Relaxed structures from a DFT study of S on C's site at the single Shockley stacking fault (4,2) on (0001) in SiC (P63mc)

They can include metastable forms and reference structures, such as a clean host or a free molecule. Learned potentials proposed many of the starting structures, and made any amorphous part.

A guest at one site (C143SSi144), relaxed in r2SCAN:
288
Lattice="9.2357 -5.3322 0 0 10.6644 0 -1.5393 -0.8887 30.214" pbc="T T T"
Si 4.618 -2.667 0.01
Si 7.697 -2.667 0.01
Si 0.001 -0.001 0.009
Si 3.079 -0.001 0.009
Si 6.158 -0.001 0.009
Si 1.54 2.665 0.009
Si 4.618 2.665 0.009
Si 7.697 2.665 0.01
Si 0.001 5.331 0.01
Si 3.079 5.331 0.009
Si 6.158 5.331 0.01
Si 1.54 7.998 0.01
C 4.618 -2.667 1.896
C 7.697 -2.667 1.896
C 0.001 -0.001 1.895
C 3.079 -0.001 1.895
C 6.158 -0.001 1.895
C 1.54 2.665 1.895
C 4.618 2.665 1.895
C 7.697 2.665 1.896
C 0.001 5.331 1.896
C 3.079 5.331 1.895
C 6.158 5.331 1.896
C 1.54 7.998 1.896
Si 6.158 -3.556 2.524
Si 1.54 -0.89 2.524
Si 4.618 -0.889 2.524
Si 7.697 -0.89 2.524
Si 0.001 1.776 2.524
Si 3.079 1.777 2.524
Si 6.158 1.776 2.524
Si 1.54 4.443 2.524
Si 4.618 4.442 2.524
Si 7.697 4.443 2.524
Si 0.001 7.109 2.524
Si 3.079 7.109 2.524
C 6.158 -3.556 4.404
C 1.54 -0.89 4.405
C 4.619 -0.89 4.405
C 7.697 -0.89 4.404
C 0.001 1.777 4.405
C 3.079 1.777 4.405
C 6.158 1.776 4.404
C 1.54 4.443 4.405
C 4.618 4.443 4.404
C 7.697 4.443 4.405
C 0.001 7.109 4.404
C 3.079 7.109 4.404
Si 7.697 -4.444 5.035
Si 3.079 -1.778 5.035
Si 6.158 -1.778 5.034
Si 1.54 0.888 5.034
Si 4.619 0.888 5.035
Si 7.697 0.888 5.034
Si 0.001 3.554 5.035
Si 3.079 3.554 5.035
Si 6.158 3.554 5.034
Si 1.54 6.22 5.034
Si 4.619 6.22 5.034
Si 0.001 8.886 5.035
C 7.697 -4.445 6.915
C 3.08 -1.778 6.915
C 6.158 -1.778 6.915
C 1.54 0.888 6.914
C 4.619 0.888 6.915
C 7.697 0.888 6.914
C 0.001 3.555 6.915
C 3.079 3.554 6.915
C 6.157 3.554 6.915
C 1.54 6.221 6.915
C 4.618 6.22 6.914
C 0 8.886 6.915
Si 4.62 -2.668 7.549
Si 7.697 -2.667 7.55
Si 0.001 -0.001 7.549
Si 3.079 -0.001 7.55
Si 6.159 -0.001 7.549
Si 1.54 2.665 7.55
Si 4.618 2.665 7.55
Si 7.696 2.665 7.549
Si 0.001 5.333 7.549
Si 3.079 5.333 7.549
Si 6.157 5.331 7.549
Si 1.54 7.998 7.55
C 4.621 -2.668 9.436
C 7.699 -2.668 9.436
C 0.001 -0.001 9.436
C 3.079 -0.001 9.436
C 6.16 -0.002 9.436
C 1.54 2.665 9.436
C 4.617 2.664 9.436
C 7.695 2.664 9.436
C 0.001 5.334 9.436
C 3.079 5.334 9.436
C 6.155 5.33 9.436
C 1.54 7.999 9.436
Si 7.695 -4.447 10.062
Si 3.083 -1.778 10.062
Si 6.16 -1.78 10.065
Si 1.54 0.888 10.065
Si 4.62 0.885 10.062
Si 7.697 0.888 10.067
Si 0.003 3.557 10.062
Si 3.078 3.557 10.062
Si 6.155 3.553 10.065
Si 1.54 6.223 10.065
Si 4.619 6.22 10.067
Si -0.003 8.886 10.062
C 7.693 -4.449 11.941
C 3.086 -1.78 11.941
C 6.162 -1.781 11.948
C 1.54 0.888 11.949
C 4.623 0.883 11.941
C 0.003 3.56 11.941
C 3.077 3.56 11.941
C 6.154 3.552 11.948
C 1.54 6.225 11.948
C -0.006 8.885 11.941
C 7.697 0.888 11.953
C 4.619 6.22 11.953
Si 6.162 -3.556 12.579
Si 1.54 -0.903 12.562
Si 4.622 -0.891 12.573
Si 7.699 -0.893 12.579
Si -0.011 1.783 12.562
Si 3.091 1.783 12.562
Si 6.154 1.776 12.579
Si 1.54 4.446 12.573
Si 4.616 4.44 12.579
Si 7.694 4.441 12.573
Si 0.002 7.112 12.579
Si 3.078 7.112 12.579
C 1.54 -0.926 14.43
C -0.031 1.795 14.43
C 3.111 1.795 14.43
C 6.153 -3.556 14.472
C 4.615 -0.888 14.457
C 7.695 -0.886 14.471
C 6.162 1.777 14.471
C 1.539 4.439 14.457
C 4.621 4.446 14.471
C 7.701 4.445 14.457
C -0.002 7.105 14.472
C 3.081 7.105 14.471
Si 4.616 -2.662 15.084
Si 7.693 -2.664 15.073
Si 0.041 0.023 15.066
Si 3.039 0.022 15.066
Si 6.152 -0.001 15.083
Si 1.54 2.618 15.066
Si 4.623 2.668 15.073
Si 7.699 2.67 15.084
Si 0.003 5.327 15.084
Si 3.076 5.327 15.083
Si 6.163 5.331 15.084
Si 1.54 7.992 15.073
Si 1.54 0.888 16.928
C 4.624 -2.671 16.987
C 7.703 -2.67 16.993
C -0.061 -0.036 16.973
C 3.141 -0.037 16.973
C 6.164 -0.004 16.987
C 1.54 2.736 16.973
C 4.612 2.662 16.993
C 7.691 2.662 16.987
C 0 5.338 16.987
C 3.079 5.338 16.987
C 6.152 5.328 16.987
C 1.54 8.004 16.993
Si 7.689 -4.455 17.602
Si 3.093 -1.78 17.602
Si 6.159 -1.779 17.605
Si 4.626 0.877 17.602
Si 7.697 0.888 17.594
Si 0.006 3.566 17.602
Si 3.073 3.566 17.602
Si 6.156 3.553 17.605
Si 1.54 6.221 17.605
Si 4.619 6.22 17.594
Si -0.012 8.885 17.602
S 1.54 0.888 19.443
C 7.666 -4.442 19.525
C 3.093 -1.807 19.526
C 6.162 -1.781 19.519
C 4.65 0.89 19.526
C 7.697 0.888 19.511
C -0.017 3.58 19.526
C 3.097 3.58 19.526
C 6.154 3.551 19.519
C 1.54 6.225 19.519
C 4.618 6.22 19.511
C -0.013 8.858 19.525
Si 4.64 -2.689 20.144
Si 6.187 -0.009 20.144
Si 7.676 2.644 20.144
Si 6.128 5.324 20.144
Si -0.007 5.36 20.144
Si 3.087 5.36 20.144
Si 7.69 -2.663 20.153
Si -0.197 -0.115 20.227
Si 3.277 -0.115 20.227
Si 4.625 2.669 20.153
Si 1.54 2.893 20.227
Si 1.54 7.99 20.153
C 4.624 -2.67 22.039
C 7.696 -2.666 22.042
C 6.163 -0.004 22.039
C 4.62 2.666 22.042
C 7.691 2.662 22.039
C 0.001 5.338 22.039
C 3.079 5.338 22.039
C 6.152 5.328 22.039
C 1.54 7.996 22.042
C -0.016 -0.01 22.066
C 3.096 -0.01 22.067
C 1.54 2.684 22.067
Si 6.158 -3.56 22.677
Si 1.54 -0.903 22.68
Si 4.643 -0.904 22.698
Si 7.701 -0.888 22.677
Si -0.011 1.783 22.68
Si 3.091 1.783 22.68
Si 6.158 1.772 22.677
Si 4.614 4.445 22.677
Si 7.673 4.429 22.698
Si 1.54 4.471 22.698
Si -0.003 7.111 22.677
Si 3.083 7.111 22.677
C 6.159 -3.558 24.567
C 1.54 -0.889 24.565
C 4.624 -0.893 24.577
C 7.699 -0.889 24.567
C 0.001 1.776 24.565
C 3.079 1.776 24.565
C 6.157 1.774 24.567
C 1.54 4.449 24.577
C 4.616 4.443 24.567
C 7.691 4.439 24.577
C -0.001 7.111 24.567
C 3.08 7.111 24.567
Si 4.621 -2.671 25.2
Si 7.696 -2.667 25.195
Si -0.001 -0.002 25.196
Si 3.08 -0.002 25.196
Si 6.162 -0.001 25.2
Si 1.54 2.666 25.196
Si 4.619 2.666 25.195
Si 7.695 2.662 25.2
Si -0.002 5.335 25.2
Si 3.081 5.335 25.2
Si 6.154 5.331 25.2
Si 1.54 7.997 25.195
C 4.619 -2.668 27.08
C 7.697 -2.667 27.077
C 0 -0.001 27.076
C 3.079 -0.001 27.076
C 6.159 -0.001 27.08
C 1.54 2.665 27.076
C 4.618 2.665 27.077
C 7.696 2.664 27.08
C 0 5.332 27.08
C 3.08 5.332 27.08
C 6.156 5.331 27.08
C 1.54 7.998 27.077
Si 7.697 -4.444 27.707
Si 3.079 -1.779 27.707
Si 6.158 -1.779 27.708
Si 1.54 0.888 27.707
Si 4.619 0.888 27.707
Si 7.697 0.888 27.711
Si 0 3.554 27.707
Si 3.079 3.554 27.707
Si 6.157 3.554 27.708
Si 1.54 6.221 27.708
Si 4.618 6.22 27.711
Si 0 8.886 27.707
C 7.697 -4.444 29.588
C 3.079 -1.778 29.588
C 6.158 -1.779 29.589
C 1.54 0.888 29.587
C 4.618 0.888 29.588
C 7.697 0.888 29.59
C 0.001 3.554 29.588
C 3.079 3.554 29.588
C 6.157 3.554 29.589
C 1.54 6.22 29.589
C 4.618 6.22 29.59
C 0.001 8.886 29.588

A guest at one site (C143SSi144), relaxed in r2SCAN:
288
Lattice="9.2357 -5.3322 0 0 10.6644 0 -1.5393 -0.8887 30.214" pbc="T T T"
Si 7.695 -2.669 0.005
Si 3.076 -0.002 0.004
Si 6.156 -0.002 0.006
Si 9.234 -0.002 0.006
Si 1.538 2.663 0.004
Si 4.616 2.664 0.005
Si 7.695 2.664 0.005
Si 3.077 5.33 0.006
Si 6.156 5.33 0.005
Si 9.234 5.33 0.004
Si 1.537 7.997 0.005
Si 4.616 7.996 0.006
C 4.617 -2.668 1.899
C 7.695 -2.668 1.898
C -0.001 -0.002 1.898
C 3.077 -0.002 1.898
C 6.156 -0.002 1.899
C 1.538 2.664 1.898
C 4.616 2.664 1.898
C 7.695 2.664 1.898
C -0.001 5.33 1.899
C 3.077 5.33 1.899
C 6.156 5.33 1.898
C 1.538 7.997 1.898
Si 6.156 -3.557 2.52
Si 1.538 -0.89 2.52
Si 4.617 -0.891 2.52
Si 7.695 -0.891 2.52
Si -0.001 1.775 2.52
Si 3.077 1.775 2.52
Si 6.156 1.775 2.52
Si 1.538 4.441 2.52
Si 4.617 4.441 2.52
Si 7.695 4.442 2.52
Si -0.001 7.108 2.52
Si 3.077 7.108 2.52
C 6.156 -3.556 4.408
C 1.539 -0.89 4.408
C 4.617 -0.89 4.408
C 7.696 -0.89 4.408
C -0.001 1.776 4.408
C 3.078 1.776 4.408
C 6.156 1.776 4.408
C 1.539 4.442 4.408
C 4.617 4.442 4.408
C 7.696 4.442 4.408
C -0.001 7.108 4.408
C 3.078 7.108 4.408
Si 7.696 -4.445 5.031
Si 3.078 -1.779 5.032
Si 6.156 -1.779 5.032
Si 1.539 0.887 5.031
Si 4.617 0.887 5.032
Si 7.696 0.887 5.032
Si -0.001 3.553 5.032
Si 3.078 3.553 5.032
Si 6.156 3.553 5.031
Si 1.539 6.219 5.032
Si 4.617 6.219 5.032
Si -0.001 8.885 5.031
C 7.696 -4.445 6.919
C 3.079 -1.779 6.919
C 6.157 -1.779 6.919
C 1.539 0.887 6.919
C 4.618 0.887 6.919
C 7.696 0.887 6.919
C 0 3.554 6.919
C 3.078 3.554 6.919
C 6.157 3.553 6.919
C 1.539 6.22 6.919
C 4.618 6.219 6.919
C 0 8.885 6.919
Si 4.618 -2.668 7.548
Si 7.696 -2.667 7.547
Si 0 -0.001 7.547
Si 3.079 -0.002 7.547
Si 6.157 -0.001 7.548
Si 1.539 2.665 7.547
Si 4.617 2.665 7.547
Si 7.696 2.665 7.547
Si 0 5.331 7.548
Si 3.078 5.331 7.548
Si 6.157 5.331 7.548
Si 1.539 7.997 7.547
C 4.619 -2.668 9.441
C 7.697 -2.667 9.44
C 0 -0.001 9.44
C 3.079 -0.001 9.44
C 6.158 -0.001 9.441
C 1.539 2.665 9.44
C 4.617 2.665 9.44
C 7.696 2.665 9.44
C 0 5.332 9.441
C 3.079 5.332 9.441
C 6.157 5.331 9.44
C 1.54 7.998 9.44
Si 7.696 -4.445 10.062
Si 3.08 -1.779 10.062
Si 6.159 -1.779 10.063
Si 1.539 0.887 10.06
Si 4.619 0.887 10.062
Si 7.697 0.888 10.064
Si 0 3.555 10.062
Si 3.079 3.554 10.062
Si 6.156 3.553 10.062
Si 1.54 6.221 10.063
Si 4.619 6.22 10.064
Si 0 8.886 10.062
C 7.696 -4.445 11.949
C 3.081 -1.779 11.95
C 1.539 0.887 11.947
C 0.001 3.556 11.95
C 6.155 3.552 11.949
C 0 8.886 11.949
C 6.161 -1.779 11.95
C 4.619 0.887 11.95
C 7.697 0.889 11.952
C 3.079 3.555 11.95
C 1.541 6.223 11.95
C 4.62 6.22 11.952
Si 6.159 -3.556 12.578
Si 1.54 -0.891 12.569
Si 4.623 -0.892 12.572
Si 7.698 -0.887 12.577
Si -0.001 1.778 12.569
Si 3.079 1.777 12.569
Si 6.157 1.776 12.577
Si 1.54 4.448 12.572
Si 4.618 4.442 12.577
Si 7.693 4.44 12.571
Si 0.001 7.11 12.578
Si 3.082 7.109 12.577
C 6.161 -3.557 14.467
C 1.541 -0.891 14.458
C 4.628 -0.895 14.461
C 7.7 -0.886 14.465
C 0 1.778 14.458
C 3.078 1.776 14.457
C 6.156 1.776 14.466
C 4.617 4.442 14.466
C 7.689 4.438 14.456
C 1.541 4.454 14.461
C 0.001 7.112 14.467
C 3.084 7.109 14.465
Si 4.624 -2.671 15.096
Si 7.697 -2.662 15.088
Si -0.013 -0.008 15.063
Si 3.092 -0.009 15.062
Si 6.163 0.001 15.096
Si 1.539 2.681 15.062
Si 4.617 2.664 15.088
Si 7.695 2.664 15.095
Si 0 5.338 15.096
Si 3.083 5.335 15.096
Si 6.155 5.33 15.095
Si 1.544 7.995 15.088
C 4.625 -2.669 16.986
C 7.7 -2.66 16.975
C -0.012 -0.008 16.952
C 3.096 -0.011 16.959
C 6.162 0.001 16.985
C 1.539 2.685 16.959
C 4.612 2.661 16.976
C 7.696 2.668 16.979
C 0.002 5.338 16.986
C 3.083 5.334 16.985
C 6.16 5.329 16.979
C 1.547 7.997 16.975
Si 1.541 0.888 17.386
Si 7.691 -4.435 17.615
Si 3.086 -1.791 17.613
Si 6.163 -1.777 17.623
Si 4.63 0.89 17.614
Si 7.698 0.897 17.635
Si -0.007 3.566 17.613
Si 3.087 3.563 17.614
Si 6.152 3.55 17.619
Si 1.544 6.224 17.623
Si 4.627 6.216 17.635
Si 0.006 8.876 17.615
C 7.657 -4.397 19.479
C 3.105 -1.807 19.515
C 6.167 -1.775 19.518
S 1.484 0.856 19.549
C 4.65 0.884 19.515
C 7.694 0.908 19.524
C 6.114 3.529 19.488
C -0.011 3.59 19.515
C 3.092 3.583 19.515
C 1.547 6.226 19.518
C 4.634 6.208 19.524
C 0.021 8.828 19.479
Si 7.696 -2.667 20.149
Si 1.54 7.996 20.149
Si 4.653 -2.7 20.151
Si 3.29 -0.122 20.231
Si 6.196 -0.002 20.152
Si 4.618 2.665 20.151
Si 7.672 2.73 20.189
Si 1.54 2.908 20.231
Si 6.202 5.277 20.189
Si -0.011 5.378 20.151
Si 3.097 5.365 20.152
Si -0.544 -0.315 20.378
C 4.62 -2.667 22.038
C 7.697 -2.671 22.036
C 6.159 -0.011 22.038
C 4.618 2.665 22.038
C 0.001 5.333 22.038
C 3.071 5.338 22.038
C 1.536 8 22.036
C 0.022 0.011 22.11
C 3.1 -0.01 22.061
C 7.686 2.619 22.07
C 1.543 2.688 22.061
C 6.113 5.345 22.07
Si 7.669 4.426 22.613
Si 6.149 -3.563 22.682
Si 1.54 -0.892 22.682
Si 4.641 -0.905 22.69
Si 7.701 -0.889 22.672
Si -0.002 1.778 22.682
Si 3.088 1.781 22.676
Si 6.158 1.761 22.684
Si 1.537 4.47 22.69
Si 4.605 4.451 22.684
Si -0.01 7.104 22.682
Si 3.081 7.112 22.672
C 6.158 -3.555 24.572
C 1.542 -0.895 24.57
C 4.621 -0.895 24.574
C 7.696 -0.889 24.566
C -0.003 1.781 24.57
C 3.073 1.773 24.564
C 6.147 1.771 24.574
C 1.537 4.447 24.574
C 4.608 4.436 24.574
C 7.683 4.435 24.555
C 0.002 7.109 24.572
C 3.08 7.108 24.566
Si 4.62 -2.672 25.195
Si 7.695 -2.666 25.194
Si -0.014 -0.009 25.177
Si 3.076 -0.005 25.192
Si 6.157 -0.002 25.196
Si 1.534 2.665 25.192
Si 4.613 2.662 25.196
Si 7.691 2.671 25.186
Si -0.004 5.335 25.195
Si 3.078 5.332 25.196
Si 6.159 5.323 25.186
Si 1.539 7.995 25.194
C 4.616 -2.669 27.081
C 7.695 -2.667 27.081
C -0.003 -0.003 27.072
C 3.078 -0.002 27.078
C 6.156 -0.003 27.082
C 1.538 2.664 27.078
C 4.614 2.663 27.082
C 7.694 2.662 27.078
C -0.002 5.33 27.081
C 3.076 5.331 27.082
C 6.153 5.33 27.078
C 1.538 7.996 27.081
Si 7.694 -4.448 27.7
Si 3.077 -1.78 27.704
Si 6.156 -1.78 27.705
Si 1.535 0.885 27.699
Si 4.616 0.886 27.705
Si 7.694 0.888 27.704
Si -0.002 3.553 27.704
Si 3.076 3.553 27.705
Si 6.156 3.553 27.702
Si 1.537 6.219 27.705
Si 4.617 6.218 27.704
Si -0.004 8.885 27.7
C 7.695 -4.446 29.589
C 3.077 -1.779 29.591
C 6.155 -1.78 29.592
C 1.537 0.886 29.588
C 4.616 0.886 29.591
C 7.695 0.886 29.592
C -0.001 3.553 29.591
C 3.076 3.553 29.591
C 6.155 3.552 29.59
C 1.537 6.219 29.592
C 4.616 6.219 29.592
C -0.002 8.885 29.589

A guest at one site (C143SSi144), relaxed in r2SCAN:
288
Lattice="9.2357 -5.3322 0 0 10.6644 0 -1.5393 -0.8887 30.214" pbc="T T T"
Si 4.617 -2.666 0.009
Si 7.696 -2.667 0.009
Si -0.001 -0.001 0.008
Si 3.078 0 0.008
Si 6.156 -0.001 0.008
Si 1.539 2.666 0.008
Si 4.617 2.665 0.008
Si 7.695 2.666 0.009
Si 0 5.331 0.009
Si 3.078 5.332 0.008
Si 6.156 5.332 0.009
Si 1.539 7.998 0.009
C 4.618 -2.666 1.898
C 7.696 -2.666 1.898
C 0 0 1.898
C 3.078 0 1.897
C 6.157 0 1.898
C 1.539 2.666 1.897
C 4.618 2.666 1.897
C 7.696 2.666 1.898
C 0 5.332 1.898
C 3.078 5.332 1.898
C 6.157 5.332 1.898
C 1.539 7.998 1.898
Si 6.157 -3.555 2.524
Si 1.539 -0.889 2.524
Si 4.618 -0.889 2.524
Si 7.696 -0.889 2.524
Si 0 1.777 2.524
Si 3.079 1.777 2.524
Si 6.157 1.777 2.524
Si 1.539 4.443 2.524
Si 4.618 4.443 2.524
Si 7.696 4.443 2.524
Si 0 7.109 2.524
Si 3.079 7.11 2.524
C 6.158 -3.554 4.408
C 1.54 -0.888 4.408
C 4.619 -0.888 4.408
C 7.697 -0.888 4.408
C 0.001 1.778 4.408
C 3.079 1.778 4.408
C 6.158 1.778 4.408
C 1.54 4.444 4.408
C 4.619 4.444 4.408
C 7.697 4.444 4.408
C 0.001 7.11 4.408
C 3.079 7.11 4.408
Si 7.697 -4.443 5.036
Si 3.079 -1.777 5.035
Si 6.158 -1.777 5.036
Si 1.54 0.889 5.035
Si 4.619 0.889 5.036
Si 7.697 0.889 5.035
Si 0.001 3.555 5.035
Si 3.08 3.555 5.036
Si 6.158 3.555 5.035
Si 1.54 6.221 5.036
Si 4.619 6.221 5.035
Si 0.001 8.887 5.036
C 7.698 -4.443 6.92
C 3.08 -1.777 6.919
C 6.159 -1.777 6.92
C 1.541 0.889 6.919
C 4.62 0.89 6.92
C 7.698 0.89 6.919
C 0.002 3.556 6.919
C 3.08 3.556 6.92
C 6.158 3.556 6.92
C 1.541 6.222 6.92
C 4.619 6.222 6.919
C 0.001 8.888 6.92
Si 4.62 -2.666 7.552
Si 7.699 -2.665 7.552
Si 0.002 0.001 7.552
Si 3.08 0.001 7.551
Si 6.159 0.001 7.552
Si 1.541 2.667 7.551
Si 4.62 2.667 7.552
Si 7.698 2.667 7.552
Si 0.001 5.334 7.552
Si 3.081 5.334 7.552
Si 6.158 5.333 7.552
Si 1.541 8 7.552
C 4.621 -2.665 9.442
C 7.7 -2.665 9.442
C 0.003 0.002 9.442
C 3.081 0.001 9.441
C 6.161 0.001 9.443
C 1.542 2.667 9.441
C 4.62 2.668 9.442
C 7.698 2.667 9.442
C 0.002 5.335 9.442
C 3.082 5.335 9.443
C 6.158 5.333 9.442
C 1.542 8.001 9.442
Si 7.698 -4.444 10.066
Si 3.083 -1.775 10.067
Si 6.16 -1.777 10.067
Si 1.543 0.891 10.066
Si 4.62 0.889 10.066
Si 7.7 0.891 10.069
Si 0.004 3.558 10.067
Si 3.08 3.557 10.066
Si 6.16 3.556 10.068
Si 1.541 6.223 10.067
Si 4.621 6.223 10.069
Si 0 8.888 10.067
C 7.697 -4.444 11.951
C 3.084 -1.776 11.952
C 6.162 -1.778 11.951
C 1.542 0.89 11.953
C 4.621 0.888 11.951
C 7.699 0.89 11.957
C 0.004 3.558 11.952
C 3.08 3.558 11.951
C 6.157 3.555 11.953
C 1.541 6.226 11.951
C 4.62 6.222 11.957
C 0 8.888 11.951
Si 6.163 -3.553 12.579
Si 1.539 -0.893 12.572
Si 4.627 -0.889 12.57
Si 7.698 -0.891 12.58
Si -0.004 1.779 12.572
Si 3.086 1.782 12.57
Si 6.155 1.777 12.581
Si 4.617 4.442 12.581
Si 7.696 4.443 12.571
Si 1.544 4.451 12.57
Si 0.005 7.114 12.579
Si 3.078 7.112 12.58
C 6.158 -3.556 14.471
C 1.54 -0.892 14.46
C 4.629 -0.892 14.461
C 7.7 -0.888 14.47
C -0.003 1.78 14.46
C 3.082 1.779 14.461
C 6.157 1.776 14.47
C 4.617 4.444 14.47
C 7.688 4.439 14.463
C 1.542 4.455 14.461
C -0.001 7.112 14.471
C 3.081 7.113 14.47
Si 4.618 -2.671 15.092
Si 7.698 -2.664 15.08
Si -0.006 -0.003 15.053
Si 3.086 -0.008 15.058
Si 6.166 0.002 15.087
Si 1.536 2.677 15.058
Si 4.621 2.668 15.08
Si 7.691 2.66 15.093
Si -0.004 5.335 15.092
Si 3.085 5.339 15.087
Si 6.149 5.331 15.093
Si 1.542 7.999 15.08
C 4.62 -2.667 16.987
C 7.695 -2.669 16.986
C -0.026 -0.015 16.96
C 3.103 -0.015 16.959
C 6.158 -0.003 16.986
C 1.538 2.695 16.959
C 4.613 2.663 16.985
C 7.692 2.665 16.987
C 0.001 5.335 16.987
C 3.076 5.334 16.986
C 6.154 5.329 16.987
C 1.536 7.999 16.986
Si 1.541 0.89 17.293
Si 7.68 -4.446 17.607
Si 3.084 -1.788 17.602
Si 6.154 -1.78 17.616
Si 4.626 0.886 17.607
Si 7.697 0.889 17.608
Si -0.006 3.565 17.602
Si 3.081 3.563 17.607
Si 6.156 3.554 17.612
Si 1.536 6.22 17.616
Si 4.618 6.221 17.608
Si -0.01 8.874 17.608
C 7.657 -4.438 19.513
C 3.088 -1.811 19.513
C 6.163 -1.783 19.517
S 1.53 0.883 19.519
C 4.651 0.893 19.513
C 7.693 0.886 19.514
C 6.145 3.548 19.515
C -0.025 3.579 19.513
C 3.099 3.581 19.513
C 1.537 6.229 19.517
C 4.614 6.219 19.514
C -0.015 8.85 19.513
Si 4.641 -2.685 20.152
Si 7.687 -2.665 20.154
Si 3.331 -0.147 20.25
Si 6.181 -0.014 20.152
Si 7.67 2.648 20.153
Si 4.62 2.667 20.154
Si 6.128 5.318 20.153
Si -0.005 5.361 20.152
Si 3.078 5.36 20.152
Si 1.536 7.99 20.154
Si -0.274 -0.158 20.258
Si 1.538 2.959 20.25
C 4.619 -2.674 22.039
C 7.694 -2.668 22.039
C 6.161 -0.004 22.04
C 4.614 2.664 22.039
C 7.686 2.657 22.04
C -0.006 5.337 22.039
C 3.077 5.337 22.04
C 6.144 5.328 22.04
C 1.536 7.997 22.039
C -0.018 -0.01 22.072
C 3.087 -0.01 22.067
C 1.535 2.678 22.067
Si 6.15 -3.565 22.675
Si 1.537 -0.897 22.682
Si 4.639 -0.906 22.685
Si 7.699 -0.884 22.678
Si -0.008 1.78 22.682
Si 3.08 1.778 22.679
Si 6.158 1.769 22.678
Si 4.611 4.448 22.678
Si 7.666 4.426 22.684
Si 1.535 4.47 22.684
Si -0.012 7.108 22.675
Si 3.084 7.11 22.678
C 6.157 -3.558 24.566
C 1.537 -0.89 24.566
C 4.622 -0.893 24.57
C 7.697 -0.891 24.567
C -0.002 1.777 24.566
C 3.077 1.776 24.564
C 6.153 1.774 24.567
C 1.537 4.449 24.57
C 4.613 4.441 24.567
C 7.688 4.438 24.571
C -0.003 7.111 24.566
C 3.077 7.111 24.567
Si 4.618 -2.67 25.196
Si 7.694 -2.667 25.195
Si -0.005 -0.003 25.192
Si 3.078 -0.002 25.192
Si 6.158 -0.002 25.196
Si 1.537 2.667 25.192
Si 4.616 2.665 25.195
Si 7.692 2.662 25.196
Si -0.003 5.334 25.196
Si 3.078 5.334 25.196
Si 6.152 5.33 25.196
Si 1.537 7.996 25.195
C 4.617 -2.668 27.079
C 7.695 -2.667 27.079
C -0.002 -0.001 27.076
C 3.078 -0.001 27.076
C 6.156 -0.001 27.079
C 1.538 2.666 27.076
C 4.616 2.665 27.079
C 7.694 2.664 27.079
C -0.002 5.332 27.079
C 3.077 5.332 27.079
C 6.155 5.331 27.079
C 1.538 7.998 27.079
Si 7.695 -4.445 27.706
Si 3.078 -1.778 27.706
Si 6.156 -1.778 27.707
Si 1.538 0.888 27.704
Si 4.617 0.888 27.706
Si 7.695 0.888 27.708
Si -0.001 3.554 27.706
Si 3.077 3.554 27.706
Si 6.156 3.554 27.707
Si 1.538 6.22 27.707
Si 4.616 6.22 27.708
Si -0.002 8.886 27.706
C 7.696 -4.444 29.589
C 3.078 -1.778 29.589
C 6.156 -1.778 29.59
C 1.538 0.888 29.588
C 4.617 0.888 29.589
C 7.696 0.888 29.591
C 0 3.554 29.589
C 3.078 3.554 29.589
C 6.156 3.554 29.59
C 1.538 6.221 29.59
C 4.617 6.22 29.591
C -0.001 8.887 29.589
